Relaxed surfaces of HgZn3Te4 (I-42m)

Miller indices refer to the conventional cell with roughly a = 6.2 Å, c = 12.4 Å. A slab's termination, or an adsorbate's site, needn't be the most stable one. Unless it was free, the lattice is the bulk crystal's, which may come from another functional.

A (110) slab (3 Hg, 12 Te and 9 Zn atoms), relaxed in r2SCAN with the first 8 atoms held:
24
Lattice="7.6096 0 0 -2.5065 7.185 0 0 0 25.3887" pbc="T T F"
Zn 0 0 11.536
Te -0.109 2.642 11.536
Hg 2.552 3.592 11.536
Te 2.573 6.418 11.536
Te -1.187 6.248 13.627
Zn 3.805 0 13.74
Zn -1.253 3.592 13.74
Te 3.871 2.655 13.852
Te -0.075 2.915 6.982
Te 2.326 6.296 6.982
Hg 7.238 0.264 7.667
Zn 2.208 3.837 7.721
Te 3.904 2.632 9.232
Zn -1.2 3.571 9.269
Zn 1.336 7.142 9.269
Te -1.16 6.228 9.476
Te 0.057 2.776 15.894
Te 2.501 6.217 15.894
Zn 2.598 3.56 16.031
Hg -2.402 7.11 16.068
Zn 3.452 0.227 17.593
Zn 6.026 3.851 17.593
Te 3.762 2.733 18.246
Te -1.22 6.271 18.477

A (102) slab (5 Hg, 20 Te and 15 Zn atoms), relaxed in r2SCAN:
40
Lattice="6.2316 0 0 0 17.5867 0 0 0 23.2614" pbc="T T F"
Te 1.725 8.788 6.91
Te 1.403 4.519 7.057
Te 1.482 17.391 7.062
Te 1.513 13.115 7.174
Hg 2.732 2.186 7.718
Zn 2.777 6.589 7.784
Zn 2.788 10.965 7.803
Zn 2.767 15.281 7.84
Hg 0.224 8.767 9.286
Zn 0.142 17.535 9.319
Zn 0.131 4.362 9.36
Zn 0.117 13.128 9.405
Te 4.863 15.34 9.355
Te 4.881 2.147 9.486
Te 4.74 6.483 9.464
Te 4.72 11.024 9.504
Te 1.722 4.365 11.524
Te 1.554 0.07 11.59
Zn 3.228 2.163 11.567
Zn 3.234 6.546 11.631
Hg 3.185 15.34 11.631
Te 1.722 8.727 11.737
Zn 3.228 10.929 11.694
Te 1.554 13.023 11.672
Te 4.72 2.068 13.757
Te 4.74 6.609 13.798
Te 4.881 10.945 13.775
Zn 0.131 8.731 13.901
Zn 0.142 13.144 13.943
Te 4.863 15.339 13.907
Zn 0.117 17.551 13.856
Hg 0.224 4.326 13.975
Zn 2.767 15.398 15.421
Zn 2.788 2.128 15.458
Zn 2.777 6.503 15.477
Hg 2.732 10.906 15.543
Te 1.513 17.564 16.087
Te 1.403 8.574 16.204
Te 1.482 13.288 16.199
Te 1.725 4.304 16.352

A (001) slab (3 Hg, 12 Te and 9 Zn atoms), relaxed in r2SCAN with the first 14 atoms held:
24
Lattice="6.2316 0 0 0 6.2316 0 0 0 32.872" pbc="T T F"
Te 4.753 1.478 11.715
Te 1.478 4.753 11.715
Zn 0 0 13.334
Hg 3.116 3.116 13.334
Te 1.478 1.478 14.953
Te 4.753 4.753 14.953
Zn 3.116 0 16.436
Zn 0 3.116 16.436
Te 4.594 1.638 17.919
Te 1.638 4.594 17.919
Hg 0 0 19.538
Zn 3.116 3.116 19.538
Te 1.638 1.638 21.157
Te 4.594 4.594 21.157
Hg 0 0 8.355
Te 1.837 1.837 8.66
Te 4.395 4.395 8.66
Zn 3.116 0 10.205
Zn 0 3.116 10.205
Zn 3.116 0 22.665
Zn 0 3.116 22.665
Te 4.513 1.719 24.228
Te 1.719 4.513 24.228
Zn 0 0 24.353

A (103) slab (6 Hg, 24 Te and 18 Zn atoms), relaxed in r2SCAN with the first 18 atoms held:
48
Lattice="11.6436 0 0 3.3352 12.0087 0 0 0 24.5982" pbc="T T F"
Hg 6.641 1.389 10.576
Hg 8.308 7.394 10.576
Te 9.256 2.363 11.019
Te 10.924 8.367 11.019
Zn 10.795 0.236 11.438
Zn 12.463 6.24 11.438
Te 1.652 1.075 11.768
Te 3.32 7.08 11.768
Zn 4.973 5.086 12.299
Zn 6.641 11.091 12.299
Te 7.418 5.941 12.83
Te 9.086 11.946 12.83
Zn 9.127 3.933 13.161
Zn 10.795 9.937 13.161
Te 11.543 4.961 13.579
Te 13.21 10.966 13.579
Hg 1.638 2.779 14.022
Hg 3.306 8.783 14.022
Te 4.265 7.065 7.342
Te 2.781 1.315 7.427
Hg 3.981 11.939 8.064
Te 10.004 11.916 8.075
Te 8.401 5.821 8.208
Zn 5.845 5.472 8.474
Zn 7.527 11.419 8.563
Te 12.513 4.812 9.215
Zn 11.358 10.186 9.271
Zn 10.026 4.24 9.385
Zn 4.159 8.267 9.537
Te 13.982 10.411 9.47
Zn 2.39 2.75 9.751
Te 4.917 3.593 10.129
Te 6.53 9.608 10.123
Te 4.251 3.794 14.476
Te 5.975 9.734 14.458
Zn 5.963 1.749 14.858
Zn 7.358 7.389 15.057
Te 10.004 8.29 15.127
Zn 10.144 0.963 15.205
Zn 12.156 6.735 15.332
Te 8.33 2.743 15.398
Zn 5.945 11.837 15.979
Zn 4.532 5.828 16.158
Te 0.712 1.49 16.405
Te 2.569 7.513 16.505
Hg 9.299 10.439 16.51
Te 4.816 0.71 17.131
Te 6.696 6.42 17.277
